Relaxed crystal structures

Fe4Mo3O15 (R3), relaxed in r2SCAN+U:
{"group": "R3", "cell": {"a": 5.816, "c": 38.051}, "sites": [["Fe", "9b", 0.338, 0.0039, 0], ["Fe", "3a", 0, 0, 0.1661], ["Mo", "3a", 0, 0, 0.0678], ["Mo", "3a", 0, 0, 0.2654], ["Mo", "3a", 0, 0, 0.8487], ["O", "3a", 0, 0, 0.997], ["O", "3a", 0, 0, 0.3364], ["O", "3a", 0, 0, 0.6676], ["O", "9b", 0.292, 0.0082, 0.0523], ["O", "9b", 0.3605, 0.966, 0.9482], ["O", "3a", 0, 0, 0.114], ["O", "3a", 0, 0, 0.219], ["O", "3a", 0, 0, 0.8931], ["O", "9b", 0.3545, 0.2843, 0.1665]]}

Fe4Mo3O14 (P42/mnm), relaxed in r2SCAN+U:
{"group": "P4_2/mnm", "cell": {"a": 4.674, "c": 21.342}, "sites": [["Fe", "4d", 0, 0.5, 0.25], ["Fe", "4e", 0, 0, 0.1428], ["Mo", "2a", 0, 0, 0], ["Mo", "4e", 0, 0, 0.4206], ["O", "4f", 0.3061, 0.3061, 0], ["O", "8j", 0.2885, 0.2885, 0.4316], ["O", "8j", 0.2938, 0.2938, 0.1326], ["O", "8j", 0.295, 0.295, 0.2908]]}

Fe4Mo3O14 (P42/mcm), relaxed in r2SCAN+U:
{"group": "P4_2/mcm", "cell": {"a": 4.651, "c": 21.524}, "sites": [["Fe", "4e", 0, 0.5, 0.25], ["Fe", "4g", 0, 0, 0.1434], ["Mo", "2a", 0, 0, 0], ["Mo", "4h", 0.5, 0.5, 0.079], ["O", "4i", 0.3067, 0.3067, 0], ["O", "8o", 0.2106, 0.2106, 0.4318], ["O", "8o", 0.292, 0.292, 0.1316], ["O", "8o", 0.2221, 0.2221, 0.2932]]}

Fe7Mo3O18 (Cmmm), relaxed in r2SCAN+U:
{"group": "Cmmm", "cell": {"a": 6.594, "b": 6.525, "c": 15.489}, "sites": [["Fe", "8m", 0.25, 0.25, 0.3481], ["Fe", "4k", 0, 0, 0.199], ["Fe", "2c", 0.5, 0, 0.5], ["Mo", "2a", 0, 0, 0], ["Mo", "4l", 0, 0.5, 0.1104], ["O", "4g", 0.3063, 0, 0], ["O", "8n", 0, 0.2096, 0.0954], ["O", "8o", 0.2937, 0, 0.1839], ["O", "8n", 0, 0.2076, 0.291], ["O", "8o", 0.2884, 0, 0.4082]]}

Fe2MoO6 (P-421m), relaxed in r2SCAN+U:
{"group": "P-42_1m", "cell": {"a": 4.649, "c": 9.131}, "sites": [["Fe", "2a", 0, 0, 0], ["Fe", "2c", 0, 0.5, 0.253], ["Mo", "2c", 0, 0.5, 0.6051], ["O", "4e", 0.2049, 0.7049, 0.0967], ["O", "4e", 0.2035, 0.7035, 0.731], ["O", "4e", 0.2088, 0.7088, 0.4255]]}

Fe4Mo3O14 (I-42m), relaxed in r2SCAN+U:
{"group": "I-42m", "cell": {"a": 4.662, "c": 42.893}, "sites": [["Fe", "4c", 0, 0.5, 0], ["Fe", "4d", 0, 0.5, 0.25], ["Fe", "4e", 0, 0, 0.0533], ["Fe", "4e", 0, 0, 0.1963], ["Mo", "4e", 0, 0, 0.125], ["Mo", "4e", 0, 0, 0.4145], ["Mo", "4e", 0, 0, 0.3354], ["O", "8i", 0.222, 0.222, 0.9784], ["O", "8i", 0.2921, 0.2921, 0.0592], ["O", "8i", 0.2109, 0.2109, 0.9091], ["O", "8i", 0.3064, 0.3064, 0.125], ["O", "8i", 0.2111, 0.2111, 0.8408], ["O", "8i", 0.2937, 0.2937, 0.1912], ["O", "8i", 0.2055, 0.2055, 0.7705]]}

Fe4Mo3O14 (I-42m), relaxed in r2SCANh:
{"group": "I-42m", "cell": {"a": 4.637, "c": 42.684}, "sites": [["Fe", "4c", 0, 0.5, 0], ["Fe", "4d", 0, 0.5, 0.25], ["Fe", "4e", 0, 0, 0.0532], ["Fe", "4e", 0, 0, 0.1964], ["Mo", "4e", 0, 0, 0.125], ["Mo", "4e", 0, 0, 0.4144], ["Mo", "4e", 0, 0, 0.3353], ["O", "8i", 0.2223, 0.2223, 0.9785], ["O", "8i", 0.2908, 0.2908, 0.0595], ["O", "8i", 0.2106, 0.2106, 0.9083], ["O", "8i", 0.3037, 0.3037, 0.1252], ["O", "8i", 0.2106, 0.2106, 0.8415], ["O", "8i", 0.2928, 0.2928, 0.1911], ["O", "8i", 0.2058, 0.2058, 0.7705]]}
